Relaxed point defects in CuCaVO4 (Cmcm)

Each is one defect in a periodic cell, named by the atoms that it adds and removes. Nearby atoms may have rearranged, and its site needn't be the most stable one. Unless it was free, the lattice is the bulk crystal's, which may come from another functional.

V in place of one O atom (Ca12Cu12O47V13, charge +2, atomic moments summing to 2.7 μB), loosely relaxed in r2SCAN:
84
Lattice="9.0906 -4.5114 0 0 9.0229 6.5659 0 -9.0229 6.5659" pbc="T T T"
Ca 9.036 -4.533 0.096
V 5.981 -3.208 1.576
O 4.784 -4.492 1.695
Cu 3.15 -1.774 1.708
O 1.605 0.154 1.686
O 7.829 -3.454 1.959
V 7.912 -1.71 2.871
O 9.051 -7.013 3.132
O 6.019 -2.1 3.071
O 3.003 2.099 3.146
Ca 3.035 -4.568 3.271
Ca 0.064 -0.249 3.325
Ca 5.735 0.292 3.329
O 6.054 -6.654 3.42
O 3.023 -2.178 3.549
O 7.583 -0.506 4.621
V 9.084 -10.236 4.79
Cu 6.091 -2.944 4.842
O 7.68 -9.2 4.891
V 6.058 -5.725 4.869
O 1.412 -4.705 4.922
O 7.49 -4.726 4.905
O 4.697 -4.625 4.876
V 6.085 3.341 4.94
O 1.438 4.415 4.938
Cu 9.001 -7.468 4.999
Cu 2.973 -7.355 4.992
V 2.988 -1.212 4.987
O 1.6 -0.157 4.967
O 4.345 -0.147 5.022
Cu 2.787 1.742 4.997
O 4.705 4.399 4.984
Cu 0.275 6.207 4.991
V 0.054 3.368 5.127
O 9.05 -11.358 6.101
O 6.018 -6.679 6.31
O 6.065 2.258 6.292
O 2.955 -2.124 6.449
O 0 2.185 6.355
O 3.045 6.869 6.431
Ca 3.133 -4.41 6.532
Ca 6.062 -0.112 6.536
Ca 6.089 -9.012 6.572
Ca 9.071 -4.644 6.624
Ca 3.092 4.527 6.607
O 6.003 -11.353 6.673
O 6.064 -2.435 6.724
O 2.84 -6.769 6.829
O 2.958 2.189 6.831
O 9.079 2.158 6.823
O 8.96 -7.046 6.858
Cu 0.804 -5.966 7.489
O 4.357 -8.84 8.116
Cu 6.088 -6.134 8.125
Cu 9.085 -1.631 8.093
Cu 5.819 2.731 8.119
V 2.968 -7.811 8.227
O 4.681 -4.382 8.206
O 7.474 -4.379 8.244
V 6.079 -3.331 8.19
O 1.636 0.091 8.248
O 7.682 0.092 8.159
O 4.445 0.205 8.176
V 9.079 1.134 8.212
V 3.004 1.18 8.236
O 1.406 4.638 8.195
V 9.055 -7.921 8.326
O 1.445 -4.403 8.289
Cu 2.935 -1.682 8.302
O 7.625 -9.03 8.438
O 6.045 -2.334 9.593
O 0.037 -2.396 9.703
O 3.017 2.099 9.694
Ca 6.023 0.004 9.839
Ca 3.127 -4.523 9.887
Ca 0.003 0.027 9.91
O 0.001 2.395 9.912
O 6.077 -6.503 9.992
O 3.028 -2.167 10.132
Cu 5.96 -2.79 11.418
O 4.412 -0.125 11.529
O 7.483 -4.671 11.566
V 3.035 -1.193 11.559
O 1.606 -0.191 11.578

V in place of one O atom (Ca12Cu12O47V13, charge +4, atomic moments summing to 1 μB), loosely relaxed in r2SCAN:
84
Lattice="9.0906 -4.5114 0 0 9.0229 6.5659 0 -9.0229 6.5659" pbc="T T T"
Ca 9.085 -4.54 0.069
V 5.958 -3.164 1.638
O 4.844 -4.477 1.683
Cu 3.15 -1.773 1.705
O 1.606 0.132 1.701
O 7.762 -3.408 1.962
V 7.827 -1.649 2.838
O 9.053 -7.056 3.137
O 5.937 -2.053 3.083
O 2.97 2.107 3.154
Ca 2.982 -4.585 3.288
Ca 0.041 -0.299 3.309
Ca 5.698 0.386 3.348
O 6.078 -6.628 3.396
O 3.035 -2.189 3.54
O 7.622 -0.658 4.534
V 9.063 -10.254 4.841
V 6.069 -5.7 4.846
O 4.705 -4.603 4.836
Cu 6.05 -2.952 4.829
O 7.662 -9.211 4.913
O 7.485 -4.672 4.879
O 1.571 -0.175 4.942
V 6.103 3.364 4.944
O 1.441 4.412 4.939
Cu 9.032 -7.516 5.009
Cu 2.942 -7.36 4.995
O 1.396 -4.725 4.972
V 2.979 -1.207 4.972
O 4.315 -0.109 5.008
Cu 2.741 1.716 4.994
O 4.72 4.412 5.016
Cu 0.275 6.175 4.994
V 0.136 3.283 5.091
O 9.008 -11.333 6.193
O 6.034 -6.648 6.291
O 6.087 2.246 6.269
O 2.964 -2.106 6.435
O 0.037 2.228 6.405
O 3.053 6.869 6.432
Ca 3.18 -4.392 6.524
Ca 6.035 -0.121 6.541
Ca 6.045 -8.968 6.552
Ca 9.068 -4.662 6.612
Ca 3.088 4.525 6.607
O 5.93 -11.396 6.714
O 6.081 -2.424 6.717
O 2.803 -6.766 6.84
O 9.08 2.147 6.819
O 2.957 2.19 6.82
O 8.978 -7.07 6.862
Cu 0.868 -5.927 7.512
O 4.357 -8.816 8.131
Cu 6.101 -6.103 8.105
O 7.686 0.065 8.137
Cu 5.84 2.749 8.092
V 2.949 -7.81 8.236
O 4.715 -4.379 8.199
O 7.489 -4.361 8.233
V 6.098 -3.312 8.192
O 1.626 0.098 8.235
O 4.431 0.192 8.174
V 9.077 1.112 8.207
V 2.997 1.179 8.231
Cu 0.017 2.874 8.154
O 1.4 4.609 8.184
O 1.503 -4.381 8.3
V 0 -3.44 8.312
Cu 2.982 -1.642 8.29
O 7.614 -9.116 8.415
O 6.058 -2.34 9.613
O 0.002 -2.459 9.705
O 3.019 2.094 9.692
Ca 6.025 0.009 9.828
Ca 3.188 -4.507 9.893
Ca 0.003 0.005 9.899
O 6.098 -6.441 9.976
O 9.084 -2.141 9.969
O 3.025 -2.164 10.122
Cu 6 -2.818 11.452
O 4.406 -0.123 11.517
O 7.487 -4.629 11.589
V 3.038 -1.197 11.55
O 1.607 -0.2 11.561

V in place of one Ca atom (Ca11Cu12O48V13, charge +3), loosely relaxed in r2SCAN:
84
Lattice="9.0906 -4.5114 0 0 9.0229 6.5659 0 -9.0229 6.5659" pbc="T T T"
O 7.715 -4.284 1.341
O 1.378 0.226 1.343
O 4.791 -4.407 1.625
V 6.168 -3.332 1.556
Cu 3.243 -1.726 1.65
O 6.187 -2.43 3.015
O 2.926 2.072 3.013
O 0.012 -2.357 3.139
Ca 0.001 0.07 3.248
Ca 2.991 -4.507 3.27
Ca 6.054 0.016 3.265
O 6.063 -6.694 3.517
O 3.066 -2.177 3.495
O 0.006 2.432 3.455
V 9.083 -10.384 4.933
Cu 3.235 -7.32 4.884
V 6.062 -5.701 4.932
O 4.647 -4.69 4.899
O 7.459 -4.648 4.888
Cu 6.139 -2.878 4.874
V 3.04 -1.197 4.923
O 1.635 -0.156 4.88
O 4.434 -0.154 4.903
O 7.702 -0.085 4.919
Cu 2.98 1.63 4.874
V 0.003 3.359 4.903
O 1.406 4.41 4.944
O 4.788 4.411 4.947
O 7.703 -9.351 4.991
O 1.359 -4.818 4.973
Cu 0.03 -2.787 4.961
V 6.164 3.334 5.014
Cu 9.079 1.625 5.064
O 0 -7.069 6.314
O 9.081 -2.127 6.329
O 6.073 -6.625 6.392
O 3.021 -2.106 6.389
O 6.03 2.337 6.392
O 3.073 6.825 6.374
V 0.001 -9.019 6.562
Ca 6.02 -8.969 6.562
Ca 3.044 -4.461 6.566
Ca 6.048 -0.051 6.563
Ca 0.002 -0.001 6.563
Ca 3.069 4.453 6.565
O 3.063 -6.849 6.734
O 6.071 -2.407 6.739
O 3.019 2.109 6.732
O 6.021 -11.342 6.751
O 0.009 -2.388 6.797
O 9.088 2.555 6.813
V 2.926 -7.847 8.111
Cu 0.001 -6.139 8.065
O 1.389 4.84 8.137
O 4.298 -8.929 8.179
O 7.685 -8.928 8.182
V 9.087 -7.874 8.223
O 1.388 -4.428 8.208
O 4.659 -4.358 8.225
O 7.459 -4.359 8.247
V 6.054 -3.317 8.204
Cu 9.058 -1.731 8.165
O 1.633 0.134 8.24
O 4.445 0.177 8.228
O 7.731 0.307 8.156
V 3.03 1.188 8.194
Cu 5.86 2.811 8.241
V 0.007 5.872 8.193
Cu 6.117 -6.149 8.25
Cu 2.948 -1.635 8.254
O 6.029 -2.336 9.632
O 3.029 2.182 9.608
O 9.083 -6.947 9.672
Ca 3.036 -4.53 9.861
Ca 0.001 -0.074 9.88
Ca 6.1 -0.007 9.857
O 9.079 -2.154 9.987
O 6.168 -6.585 10.112
O 2.902 -2.082 10.113
Cu 5.857 -2.799 11.474
O 4.3 -0.105 11.502
V 2.923 -1.181 11.572
O 7.711 -4.734 11.786
O 1.375 -0.234 11.785

V in place of one Ca atom (Ca11Cu12O48V13, charge +1, atomic moments summing to 1.9 μB), loosely relaxed in r2SCAN:
84
Lattice="9.0906 -4.5114 0 0 9.0229 6.5659 0 -9.0229 6.5659" pbc="T T T"
O 7.665 -4.257 1.411
O 1.425 0.258 1.399
O 4.778 -4.411 1.636
V 6.158 -3.321 1.574
Cu 3.242 -1.74 1.647
O 6.157 -2.402 3.03
O 2.956 2.103 3.029
O 0.017 -2.351 3.134
Ca 9.088 -4.456 3.244
Ca 3 -4.508 3.266
Ca 6.042 0.013 3.263
O 6.053 -6.69 3.511
O 3.071 -2.174 3.494
O 0.012 2.422 3.453
V 9.083 -10.349 4.928
Cu 3.237 -7.291 4.897
V 6.062 -5.702 4.928
O 4.649 -4.685 4.906
O 7.459 -4.653 4.892
Cu 6.134 -2.837 4.887
V 3.038 -1.195 4.921
O 1.635 -0.153 4.884
O 4.434 -0.159 4.914
O 7.692 -0.114 4.911
Cu 2.965 1.679 4.884
V 0.005 3.348 4.902
O 1.417 4.384 4.94
O 4.78 4.409 4.939
O 7.687 -9.312 4.979
O 1.375 -4.78 4.954
Cu 0.035 -2.806 4.96
Cu 9.06 1.658 5.033
V 6.155 3.317 4.999
O 0.002 -6.962 6.294
O 9.079 -2.142 6.329
O 6.079 -6.631 6.386
O 3.02 -2.118 6.38
O 6.008 2.321 6.384
O 3.089 6.826 6.371
Ca 6.014 -8.98 6.561
Ca 3.031 -4.47 6.562
Ca 0.001 -0.002 6.563
Ca 6.061 -0.044 6.564
Ca 3.077 4.466 6.566
O 3.083 -6.834 6.742
O 6.072 -2.397 6.746
O 3.012 2.117 6.741
O 6.002 -11.338 6.758
O 0.012 -2.373 6.798
O 9.088 2.448 6.832
V 2.934 -7.83 8.127
Cu 0.029 -6.171 8.093
O 1.405 4.798 8.148
O 4.31 -8.921 8.187
O 7.674 -8.9 8.187
V 9.086 -7.864 8.225
Cu 6.127 -6.193 8.242
O 1.4 -4.4 8.216
O 4.657 -4.353 8.213
O 7.457 -4.361 8.242
V 6.054 -3.319 8.206
Cu 2.957 -1.679 8.239
Cu 9.056 -1.708 8.166
O 1.633 0.137 8.234
O 4.442 0.17 8.22
O 7.716 0.266 8.173
V 3.03 1.187 8.198
Cu 5.856 2.778 8.229
V 0.008 5.836 8.199
O 6.022 -2.341 9.634
O 3.039 2.176 9.615
O 9.079 -6.936 9.672
Ca 3.049 -4.527 9.863
Ca 0.004 -0.058 9.883
Ca 6.091 -0.007 9.861
O 9.075 -2.162 9.993
O 6.135 -6.616 10.097
O 2.934 -2.112 10.097
Cu 5.85 -2.773 11.482
O 4.312 -0.101 11.491
V 2.934 -1.192 11.554
O 7.664 -4.769 11.727
O 1.426 -0.258 11.717
V 0 -0.001 13.129

V in place of one Ca atom (Ca11Cu12O48V13, charge +2, atomic moments summing to 0.8 μB), loosely relaxed in r2SCAN:
84
Lattice="9.0906 -4.5114 0 0 9.0229 6.5659 0 -9.0229 6.5659" pbc="T T T"
O 7.658 -4.261 1.41
O 1.436 0.252 1.403
O 4.777 -4.418 1.641
V 6.15 -3.324 1.574
Cu 3.232 -1.729 1.646
O 6.161 -2.405 3.03
O 2.965 2.099 3.023
O 0.019 -2.349 3.131
Ca 0.006 0.057 3.232
Ca 2.999 -4.503 3.272
Ca 6.046 0.011 3.265
O 6.056 -6.69 3.517
O 3.072 -2.163 3.496
O 0.014 2.428 3.469
V 9.079 -10.364 4.933
Cu 3.224 -7.307 4.884
V 6.064 -5.697 4.931
O 4.652 -4.679 4.906
O 7.461 -4.645 4.89
Cu 6.15 -2.866 4.882
V 3.038 -1.187 4.924
O 1.639 -0.141 4.886
O 4.432 -0.146 4.914
O 7.698 -0.101 4.917
Cu 2.982 1.659 4.879
V 0.007 3.356 4.914
O 1.416 4.398 4.948
O 4.777 4.417 4.942
O 7.686 -9.333 4.979
O 1.369 -4.799 4.958
Cu 0.039 -2.818 4.951
Cu 9.075 1.63 5.02
V 6.146 3.32 5.003
O 0.002 -6.982 6.314
O 9.076 -2.132 6.342
O 6.08 -6.626 6.388
O 3.019 -2.107 6.385
O 6.006 2.331 6.393
O 3.091 6.832 6.371
Ca 6.012 -8.978 6.559
Ca 3.033 -4.469 6.563
Ca 0.001 -0.002 6.563
Ca 6.059 -0.044 6.564
Ca 3.08 4.466 6.567
O 3.087 -6.844 6.732
O 6.072 -2.406 6.743
O 3.014 2.111 6.736
O 5.999 -11.343 6.757
O 0.015 -2.383 6.786
O 9.088 2.469 6.815
V 2.946 -7.833 8.122
Cu 0.006 -6.146 8.11
O 1.407 4.819 8.147
O 4.314 -8.929 8.185
O 7.676 -8.914 8.179
V 9.084 -7.871 8.214
Cu 6.115 -6.174 8.243
O 1.394 -4.414 8.21
O 4.66 -4.368 8.213
O 7.453 -4.373 8.24
V 6.054 -3.327 8.203
Cu 2.937 -1.651 8.246
Cu 9.049 -1.703 8.176
O 1.632 0.131 8.236
O 4.44 0.164 8.22
O 7.724 0.282 8.169
V 3.029 1.183 8.193
Cu 5.865 2.797 8.24
V 0.013 5.849 8.193
O 6.02 -2.352 9.632
O 3.036 2.177 9.606
O 9.077 -6.944 9.66
Ca 9.086 -4.573 9.894
Ca 3.046 -4.523 9.863
Ca 6.092 -0.011 9.854
O 9.073 -2.168 9.996
O 6.129 -6.61 10.101
O 2.929 -2.108 10.098
Cu 5.854 -2.779 11.483
O 4.313 -0.093 11.485
V 2.941 -1.188 11.554
O 7.654 -4.763 11.723
O 1.433 -0.252 11.717
V 0 0 13.129

V in place of one Cu atom (Ca12Cu11O48V13, charge +2), relaxed in r2SCAN:
84
Lattice="9.0906 -4.5114 0 0 9.0229 6.5659 0 -9.0229 6.5659" pbc="T T T"
O 4.688 -4.363 1.633
O 7.492 -4.269 1.633
V 6.059 -3.287 1.634
Cu 3.059 -1.701 1.63
O 1.587 0.258 1.632
O 0.002 -2.389 3.063
O 6.071 -2.327 3.072
O 3.022 2.187 3.072
Ca 9.087 -4.562 3.262
Ca 3.053 -4.501 3.266
O 9.088 -2.031 3.259
Ca 5.974 0.024 3.289
O 6.086 -6.651 3.476
O 3.016 -2.132 3.476
O 7.712 -9.186 4.922
Cu 3.016 -7.3 4.917
Cu 9.086 -7.31 4.899
V 0.001 -5.695 4.921
V 6.087 -5.694 4.909
O 1.379 -4.674 4.927
O 4.698 -4.641 4.896
O 7.478 -4.641 4.909
Cu 6.077 -2.794 4.913
V 3.005 -1.181 4.916
V 9.089 -1.179 4.906
O 7.711 -0.155 4.904
O 1.616 -0.125 4.903
O 4.394 -0.129 4.935
Cu 3.011 1.718 4.915
V 6.087 3.332 4.92
O 1.377 4.357 4.903
O 4.695 4.381 4.933
Cu 0.004 6.219 4.939
O 0.001 2.387 6.324
O 3.015 6.892 6.349
O 6.089 -6.651 6.353
O 2.986 -2.143 6.354
O 6.087 2.374 6.353
Ca 5.974 -9 6.538
Ca 3.121 -4.484 6.545
O 9.088 -11.054 6.572
Ca 0.005 -0.021 6.558
Ca 6.034 0.011 6.568
Ca 3.053 4.523 6.564
Ca 9.088 4.46 6.569
O 9.087 -6.938 6.737
O 6.071 -11.349 6.763
O 3.024 -6.835 6.758
O 6.073 -2.344 6.758
O 3.018 2.168 6.76
O 0.004 6.637 6.775
V 9.086 -10.278 8.198
O 7.675 -9.075 8.197
O 4.387 -8.878 8.198
V 3.023 -7.79 8.198
V 9.087 -7.83 8.198
Cu 6.106 -6.224 8.197
O 1.409 -4.565 8.197
O 4.704 -4.354 8.199
O 7.484 -4.336 8.199
V 6.088 -3.294 8.198
Cu 2.975 -1.697 8.196
O 7.698 0.106 8.198
O 1.617 0.17 8.199
O 4.404 0.155 8.197
V 3.019 1.211 8.197
V 9.089 1.153 8.201
Cu 0.014 2.835 8.194
Cu 6.027 2.819 8.198
O 1.394 4.622 8.2
O 6.074 -2.347 9.641
O 3.021 2.167 9.636
O 9.087 -6.94 9.662
Ca 0.003 -0.023 9.838
Ca 6.033 0.008 9.826
Ca 3.12 -4.484 9.851
O 6.091 -6.648 10.042
O 2.985 -2.143 10.037
O 0.003 2.386 10.066
O 7.476 -4.633 11.489
Cu 6.083 -2.799 11.489
V 3.003 -1.18 11.474
O 1.615 -0.123 11.49
O 4.393 -0.129 11.458

V in place of one Cu atom (Ca12Cu11O48V13, charge +1, atomic moments summing to 0.9 μB), loosely relaxed in r2SCAN:
84
Lattice="9.0906 -4.5114 0 0 9.0229 6.5659 0 -9.0229 6.5659" pbc="T T T"
O 4.679 -4.374 1.632
O 7.495 -4.262 1.633
V 6.049 -3.294 1.633
Cu 3.075 -1.681 1.634
O 1.591 0.27 1.633
O -0.001 -2.383 3.055
O 6.056 -2.332 3.068
O 3.042 2.187 3.069
Ca 9.089 -4.559 3.274
Ca 3.038 -4.503 3.272
Ca 6.047 0.027 3.272
O 9.09 -2.151 3.389
O 6.071 -6.646 3.481
O 3.02 -2.136 3.475
V 9.089 -10.24 4.914
O 7.71 -9.196 4.913
Cu 3.039 -7.306 4.921
Cu 9.086 -7.318 4.883
V 6.067 -5.688 4.918
O 1.379 -4.687 4.918
O 4.671 -4.644 4.914
O 7.453 -4.633 4.91
Cu 6.054 -2.795 4.914
V 3.025 -1.176 4.911
O 7.713 -0.168 4.911
O 1.64 -0.119 4.903
O 4.422 -0.134 4.911
Cu 3.037 1.715 4.913
V 0 3.298 4.909
V 6.068 3.337 4.915
O 1.379 4.342 4.91
O 4.671 4.379 4.915
Cu 0.009 6.218 4.95
O 9.09 -2.149 6.336
O 9.089 -11.176 6.436
O 6.079 -6.644 6.361
O 3.006 -2.134 6.352
O 6.072 2.38 6.352
O 3.021 6.891 6.356
Ca 0.002 0.01 6.544
Ca 6.046 -8.995 6.555
Ca 3.052 -4.481 6.557
Ca 6.045 0.013 6.556
Ca 3.039 4.523 6.556
Ca 0.001 8.975 6.557
O 9.088 -6.839 6.696
O 6.058 -11.352 6.767
O 3.043 -6.836 6.765
O 6.059 -2.341 6.76
O 3.028 2.167 6.76
O 0.003 6.64 6.778
O 7.755 -9.071 8.195
O 4.412 -8.879 8.199
V 3.043 -7.795 8.199
Cu 6.103 -6.194 8.202
V 0.004 -5.909 8.195
O 1.338 -4.556 8.196
O 4.674 -4.345 8.198
O 7.47 -4.332 8.199
V 6.067 -3.294 8.198
V -0.001 -3.18 8.199
Cu 2.977 -1.691 8.197
O 7.687 0.117 8.197
O 1.623 0.167 8.198
O 4.413 0.159 8.196
V 3.023 1.211 8.197
V 9.087 1.155 8.199
Cu 0 2.816 8.194
Cu 6.009 2.819 8.2
O 1.397 4.626 8.199
O 6.059 -2.344 9.639
O 3.029 2.164 9.637
O 0.001 -2.326 9.702
Ca 3.053 -4.48 9.837
Ca 6.043 0.01 9.835
Ca 0.002 0.01 9.852
O 6.083 -6.645 10.04
O 3.007 -2.132 10.041
O 0 2.361 10.051
O 7.453 -4.627 11.489
Cu 6.064 -2.797 11.488
V 3.025 -1.176 11.483
O 1.641 -0.117 11.491
O 4.422 -0.133 11.483
